Relaxed structures: Fm-3m Pd(110) on Fd-3m La2Zr2O7(110)

8 cells of Pd(110) on 1 of La2Zr2O7(110), with [001] along [1-10]; the film is strained by −2.2% and −2.2% in the plane and +3.0% along its normal. The learned potential PET-MAD placed the film on the substrate, for up to three pairs of terminations. DFT then relaxed up to 6 Å on each side of the interface, with the rest of the substrate held and the rest of the film rigid, and the same atoms of each slab alone.

The strained slab of Fm-3m Pd(110) alone (Pd72), relaxed in r2SCAN+rVV10:
72
Lattice="7.6252 0 0 0 10.7837 0 0 0 25.6" pbc="T T F"
Pd 1.9 0.068 7.228
Pd 5.711 0.068 7.228
Pd 1.899 2.764 7.228
Pd 5.712 2.764 7.228
Pd 1.899 5.46 7.227
Pd 5.712 5.46 7.227
Pd 1.899 8.156 7.227
Pd 5.712 8.156 7.227
Pd 3.805 1.419 8.555
Pd 7.618 1.418 8.555
Pd 3.805 4.114 8.555
Pd 7.618 4.115 8.555
Pd 3.805 6.81 8.554
Pd 7.618 6.81 8.554
Pd 3.806 9.506 8.556
Pd 7.618 9.506 8.555
Pd 1.899 0.074 9.987
Pd 5.711 0.075 9.987
Pd 1.898 2.77 9.986
Pd 5.711 2.771 9.986
Pd 1.899 5.466 9.986
Pd 5.711 5.466 9.987
Pd 1.899 8.162 9.986
Pd 5.711 8.162 9.986
Pd 3.805 1.426 11.4
Pd 7.617 1.426 11.401
Pd 3.804 4.122 11.4
Pd 7.617 4.122 11.401
Pd 3.805 6.818 11.4
Pd 7.617 6.818 11.4
Pd 3.805 9.514 11.401
Pd 7.617 9.514 11.4
Pd 1.898 0.08 12.806
Pd 5.711 0.08 12.806
Pd 1.898 2.776 12.806
Pd 5.711 2.776 12.806
Pd 1.898 5.472 12.806
Pd 5.711 5.472 12.806
Pd 1.898 8.168 12.806
Pd 5.711 8.168 12.806
Pd 3.805 1.427 14.196
Pd 7.618 1.427 14.196
Pd 3.805 4.123 14.196
Pd 7.618 4.123 14.196
Pd 3.805 6.819 14.196
Pd 7.618 6.819 14.196
Pd 3.805 9.515 14.196
Pd 7.618 9.515 14.196
Pd 1.898 0.081 15.612
Pd 5.711 0.081 15.612
Pd 1.898 2.776 15.612
Pd 5.711 2.776 15.612
Pd 1.898 5.472 15.612
Pd 5.711 5.472 15.612
Pd 1.898 8.168 15.612
Pd 5.711 8.168 15.612
Pd 3.806 1.426 17.052
Pd 7.618 1.426 17.052
Pd 3.806 4.122 17.052
Pd 7.618 4.122 17.052
Pd 3.806 6.818 17.052
Pd 7.618 6.818 17.052
Pd 3.806 9.514 17.052
Pd 7.618 9.514 17.052
Pd 1.901 0.077 18.386
Pd 5.713 0.077 18.386
Pd 1.901 2.773 18.386
Pd 5.713 2.773 18.386
Pd 1.901 5.469 18.386
Pd 5.713 5.469 18.386
Pd 1.901 8.165 18.386
Pd 5.713 8.165 18.386
